Relaxed point defects in NaScZr2N4 (R-3m)

Each is one defect in a periodic cell, named by the atoms that it adds and removes. Nearby atoms may have rearranged, and its site needn't be the most stable one. Unless it was free, the lattice is the bulk crystal's, which may come from another functional.

One N vacancy (N47Na12Sc12Zr24), relaxed in r2SCAN:
95
Lattice="9.7667 5.6388 0 0 -11.2776 0 3.2556 -15.0368 -10.9269" pbc="T T T"
N 4.884 -21.587 -9.165
N 3.281 -18.809 -9.167
N 9.741 -18.809 -9.168
N 4.908 -15.993 -9.166
N 8.116 -15.991 -9.165
N 11.389 -15.98 -9.178
N 3.255 -13.157 -9.197
N 9.766 -13.157 -9.197
N 6.511 -13.149 -9.178
N 8.137 -10.308 -9.166
N 11.4 -10.341 -9.175
Zr 3.26 -16.922 -8.17
Zr 9.756 -16.922 -8.172
Zr 4.877 -14.082 -8.194
Zr 8.139 -14.083 -8.192
Zr 11.377 -14.102 -8.194
Zr 3.242 -11.288 -8.192
Zr 6.508 -11.268 -8.172
Zr 9.775 -11.289 -8.192
Zr 11.407 -8.463 -8.193
Zr 4.807 -19.777 -8.105
Zr 6.507 -16.833 -8.104
Zr 8.21 -8.501 -8.105
N 6.514 -15.063 -6.752
N 3.246 -15.031 -6.754
N 9.78 -15.03 -6.754
N 4.883 -12.231 -6.754
N 8.139 -12.229 -6.753
N 11.383 -12.211 -6.755
N 9.743 -9.383 -6.751
N 11.406 -6.571 -6.754
N 4.874 -17.851 -6.735
N 3.278 -9.386 -6.75
N 6.512 -9.409 -6.735
N 8.147 -6.575 -6.737
Sc 3.256 -13.158 -5.468
Sc 6.511 -13.163 -5.462
Sc 9.766 -13.158 -5.468
Sc 1.632 -10.335 -5.463
Sc 11.39 -10.335 -5.461
Sc 6.511 -7.518 -5.476
Sc 4.873 -15.981 -5.449
Sc 4.891 -10.343 -5.449
Sc 8.13 -10.344 -5.45
Sc 3.255 -7.509 -5.449
Sc 9.768 -7.508 -5.449
Sc 8.149 -4.704 -5.449
N 1.626 -14.097 -4.193
N 4.882 -14.097 -4.192
N 3.255 -11.28 -4.189
N 6.51 -11.284 -4.187
N 9.766 -11.279 -4.19
N 1.626 -8.456 -4.192
N 4.881 -8.458 -4.188
N 8.138 -8.459 -4.188
N 3.249 -5.637 -4.187
N 6.511 -5.639 -4.187
N 9.771 -5.637 -4.187
N 8.136 -2.82 -4.191
Zr 1.63 -12.215 -2.748
Zr 4.884 -12.218 -2.748
Zr 3.257 -9.398 -2.745
Zr 6.512 -9.396 -2.743
Zr 9.765 -9.398 -2.749
Zr 1.625 -6.578 -2.748
Zr 4.887 -6.58 -2.745
Zr 8.137 -6.579 -2.74
Zr 3.255 -3.758 -2.741
Zr 6.513 -3.759 -2.749
Zr 9.769 -3.758 -2.746
Zr 8.14 -0.941 -2.744
N 1.628 -10.338 -1.758
N 4.884 -10.34 -1.759
N 3.254 -7.519 -1.756
N 6.509 -7.519 -1.753
N 9.766 -7.518 -1.756
N 1.625 -4.699 -1.756
N 4.882 -4.7 -1.757
N 8.139 -4.699 -1.759
N 3.255 -1.88 -1.753
N 6.511 -1.882 -1.755
N 9.767 -1.88 -1.755
N 8.138 0.939 -1.759
Na 1.626 -8.462 -0.01
Na 4.882 -8.463 -0.008
Na 3.253 -5.692 -0.033
Na 0.009 -5.634 0
Na 6.5 -5.632 0.001
Na 9.763 -5.636 -0.01
Na 1.581 -2.792 -0.033
Na 4.929 -2.792 -0.032
Na 8.142 -2.817 -0.009
Na 3.256 -0.012 -0.001
Na 6.514 0 -0.009
Na 8.136 2.821 -0.007
